Relaxed structures from a DFT study of these cases:
- Al (Fm-3m)
- pseudomorphic Al on V(100)

They can include metastable forms and reference structures, such as a clean host or a free molecule. Learned potentials proposed many of the starting structures, and made any amorphous part.

A clean slab (V10, net moment 0.3 μB), relaxed in r2SCAN+rVV10 with the first 2 atoms held:
10
Lattice="2.9752 0 0 0 2.9752 0 0 0 35.4" pbc="T T F"
V 0 0 2
V 1.488 1.488 3.488
V 0.001 0 4.961
V 1.49 1.488 6.471
V 0.003 0 7.954
V 1.488 1.488 9.445
V 2.971 0 10.919
V 1.482 1.488 12.444
V 2.973 0 13.938
V 1.496 1.488 15.267

Whole layers (AlV10, net moment 0.5 μB), relaxed in r2SCAN+rVV10 with the first 2 atoms held:
11
Lattice="2.9752 0 0 0 2.9752 0 0 0 35.4" pbc="T T F"
V 0 0 2
V 1.488 1.488 3.488
V 2.975 0 4.963
V 1.486 1.488 6.474
V 2.973 0 7.957
V 1.485 1.488 9.442
V 2.972 0 10.918
V 1.485 1.488 12.453
V 2.974 0 13.911
V 1.488 1.488 15.308
Al 2.975 0 16.817

A clean slab (V10), relaxed in PBEsol with the first 2 atoms held:
10
Lattice="2.9587 0 0 0 2.9587 0 0 0 35.2035" pbc="T T F"
V 0 0 1.989
V 1.479 1.479 3.468
V 0 0 4.905
V 1.479 1.479 6.422
V 0 0 7.894
V 1.479 1.479 9.379
V 0 0 10.84
V 1.479 1.479 12.356
V 0 0 13.836
V 1.479 1.479 15.131

Whole layers (AlV10), relaxed in PBEsol with the first 2 atoms held:
11
Lattice="2.9587 0 0 0 2.9587 0 0 0 35.2035" pbc="T T F"
V 0 0 1.989
V 1.479 1.479 3.468
V 2.956 0 4.904
V 1.474 1.48 6.422
V 2.951 0.001 7.894
V 1.47 1.48 9.37
V 2.948 0.001 10.84
V 1.466 1.48 12.362
V 2.943 0.001 13.81
V 1.46 1.48 15.2
Al 2.94 0.001 16.72

A clean slab (V10), relaxed in rev-vdW-DF2 with the first 2 atoms held:
10
Lattice="2.976 0 0 0 2.976 0 0 0 35.4096" pbc="T T F"
V 0 0 2
V 1.488 1.488 3.489
V 0 0 4.935
V 1.488 1.488 6.46
V 0 0 7.94
V 1.488 1.488 9.434
V 0 0 10.902
V 1.488 1.488 12.426
V 0 0 13.915
V 1.488 1.488 15.221

Whole layers (AlV10), relaxed in rev-vdW-DF2 with the first 2 atoms held:
11
Lattice="2.976 0 0 0 2.976 0 0 0 35.4096" pbc="T T F"
V 0 0 2
V 1.488 1.488 3.489
V 0 0 4.935
V 1.488 1.488 6.462
V 0 0 7.942
V 1.489 1.488 9.428
V 0.002 0 10.905
V 1.489 1.488 12.435
V 2.973 0 13.893
V 1.48 1.488 15.293
Al 2.967 0 16.824

A clean slab (V10, net moment 0.5 μB), relaxed in RPBE with the first 2 atoms held:
10
Lattice="3.0213 0 0 0 3.0213 0 0 0 35.9483" pbc="T T F"
V 0 0 2.031
V 1.511 1.511 3.542
V 0 0 5.018
V 1.511 1.511 6.557
V 0 0 8.062
V 1.511 1.511 9.579
V 0 0 11.07
V 1.511 1.511 12.616
V 0 0 14.127
V 1.511 1.511 15.444

Whole layers (AlV10, net moment 0.5 μB), relaxed in RPBE with the first 2 atoms held:
11
Lattice="3.0213 0 0 0 3.0213 0 0 0 35.9483" pbc="T T F"
V 0 0 2.031
V 1.511 1.511 3.542
V 0.001 0 5.018
V 1.512 1.511 6.56
V 0.002 0 8.064
V 1.514 1.51 9.573
V 0.004 0 11.073
V 1.514 1.51 12.627
V 0 0 14.107
V 1.506 1.51 15.528
Al 3.016 0 17.053

Whole layers (Al2V10, net moment 0.6 μB), relaxed in r2SCAN+rVV10 with the first 2 atoms held:
12
Lattice="2.9752 0 0 0 2.9752 0 0 0 35.4" pbc="T T F"
V 0 0 2
V 1.488 1.488 3.488
V 0 0 4.964
V 1.487 1.488 6.473
V 2.974 0 7.956
V 1.486 1.488 9.445
V 2.972 0 10.915
V 1.483 1.488 12.447
V 2.97 0 13.928
V 1.482 1.488 15.276
Al 2.97 0 16.858
Al 1.482 1.488 18.721

Whole layers (Al2V10), relaxed in PBEsol with the first 2 atoms held:
12
Lattice="2.9587 0 0 0 2.9587 0 0 0 35.2035" pbc="T T F"
V 0 0 1.989
V 1.479 1.479 3.468
V 2.958 2.958 4.905
V 1.478 1.479 6.423
V 2.957 2.957 7.896
V 1.476 1.478 9.377
V 2.954 2.957 10.84
V 1.473 1.477 12.36
V 2.951 2.956 13.829
V 1.471 1.477 15.176
Al 2.95 2.956 16.767
Al 1.471 1.477 18.678

Whole layers (Al2V10), relaxed in rev-vdW-DF2 with the first 2 atoms held:
12
Lattice="2.976 0 0 0 2.976 0 0 0 35.4096" pbc="T T F"
V 0 0 2
V 1.488 1.488 3.489
V 0 0 4.936
V 1.488 1.488 6.462
V 0.001 0 7.943
V 1.489 1.488 9.434
V 0.002 0 10.904
V 1.489 1.488 12.433
V 0 0 13.912
V 1.487 1.488 15.267
Al 2.975 0 16.87
Al 1.487 1.488 18.821

Whole layers (Al2V10, net moment 0.5 μB), relaxed in RPBE with the first 2 atoms held:
12
Lattice="3.0213 0 0 0 3.0213 0 0 0 35.9483" pbc="T T F"
V 0 0 2.031
V 1.511 1.511 3.542
V 0.001 0 5.02
V 1.512 1.511 6.561
V 0.002 0 8.065
V 1.514 1.51 9.579
V 0.003 0 11.073
V 1.512 1.51 12.625
V 3.02 0 14.128
V 1.506 1.51 15.499
Al 3.016 0 17.103
Al 1.505 1.51 19.023

Whole layers (Al3V10, net moment 0.9 μB), relaxed in r2SCAN+rVV10 with the first 2 atoms held:
13
Lattice="2.9752 0 0 0 2.9752 0 0 0 35.4" pbc="T T F"
V 0 0 2
V 1.488 1.488 3.488
V 0 0 4.962
V 1.487 1.488 6.474
V 2.975 0 7.953
V 1.486 1.488 9.442
V 2.973 0 10.917
V 1.485 1.488 12.444
V 2.972 0 13.931
V 1.484 1.488 15.274
Al 2.972 0 16.809
Al 1.484 1.488 18.546
Al 2.972 0 20.331

Whole layers (Al3V10), relaxed in PBEsol with the first 2 atoms held:
13
Lattice="2.9587 0 0 0 2.9587 0 0 0 35.2035" pbc="T T F"
V 0 0 1.989
V 1.479 1.479 3.468
V 0 0 4.905
V 1.48 1.479 6.425
V 0.001 0 7.894
V 1.481 1.479 9.376
V 0.002 0 10.843
V 1.482 1.479 12.36
V 0.002 0 13.837
V 1.481 1.479 15.178
Al 0.002 0 16.724
Al 1.481 1.479 18.519
Al 0.002 0 20.356

Whole layers (Al3V10), relaxed in rev-vdW-DF2 with the first 2 atoms held:
13
Lattice="2.976 0 0 0 2.976 0 0 0 35.4096" pbc="T T F"
V 0 0 2.001
V 1.488 1.488 3.489
V 0 0 4.935
V 1.488 1.488 6.463
V 0 0 7.94
V 1.487 1.488 9.432
V 2.973 0 10.906
V 1.483 1.488 12.431
V 2.97 0 13.918
V 1.481 1.488 15.267
Al 2.969 0 16.823
Al 1.481 1.488 18.631
Al 2.969 0 20.494

Whole layers (Al3V10, net moment 0.5 μB), relaxed in RPBE with the first 2 atoms held:
13
Lattice="3.0213 0 0 0 3.0213 0 0 0 35.9483" pbc="T T F"
V 0 0 2.031
V 1.511 1.511 3.542
V 3.021 0 5.018
V 1.51 1.511 6.56
V 3.021 0 8.06
V 1.512 1.511 9.573
V 0.002 0 11.069
V 1.512 1.511 12.616
V 0 0 14.126
V 1.508 1.511 15.49
Al 3.018 0 17.048
Al 1.507 1.511 18.83
Al 3.018 0 20.664

Whole layers (AlV10, net moment 2.6 μB), relaxed in r2SCAN+rVV10 with the first 2 atoms held:
11
Lattice="2.9752 0 0 0 2.9752 0 0 0 35.4" pbc="T T F"
V 0 0 2
V 1.488 1.488 3.488
V 0 0 4.96
V 1.487 1.488 6.483
V 2.973 0 7.957
V 1.484 1.488 9.426
V 2.969 0 10.955
V 1.48 1.488 12.445
V 2.967 0 13.782
Al 1.48 1.488 15.415
V 2.967 0 17.154

Whole layers (AlV10, net moment 2.2 μB), relaxed in PBEsol with the first 2 atoms held:
11
Lattice="2.9587 0 0 0 2.9587 0 0 0 35.2035" pbc="T T F"
V 0 0 1.989
V 1.479 1.479 3.468
V 0 0 4.9
V 1.481 1.479 6.426
V 0.002 0 7.896
V 1.482 1.479 9.35
V 0.004 2.958 10.864
V 1.483 1.479 12.36
V 0.004 2.958 13.661
Al 1.484 1.479 15.312
V 0.004 2.958 16.951

Whole layers (AlV10, net moment 2.2 μB), relaxed in rev-vdW-DF2 with the first 2 atoms held:
11
Lattice="2.976 0 0 0 2.976 0 0 0 35.4096" pbc="T T F"
V 0 0 2
V 1.488 1.488 3.489
V 0 0 4.931
V 1.488 1.488 6.464
V 2.976 0 7.944
V 1.487 1.488 9.406
V 2.975 0 10.927
V 1.486 1.488 12.434
V 2.974 0 13.743
Al 1.486 1.488 15.403
V 2.974 0 17.057

Whole layers (AlV10, net moment 2.9 μB), relaxed in RPBE with the first 2 atoms held:
11
Lattice="3.0213 0 0 0 3.0213 0 0 0 35.9483" pbc="T T F"
V 0 0 2.031
V 1.511 1.511 3.542
V 3.021 0 5.014
V 1.509 1.511 6.563
V 3.018 0 8.063
V 1.505 1.511 9.553
V 3.015 0 11.097
V 1.504 1.511 12.623
V 3.014 0 13.958
Al 1.503 1.511 15.612
V 3.014 0 17.282
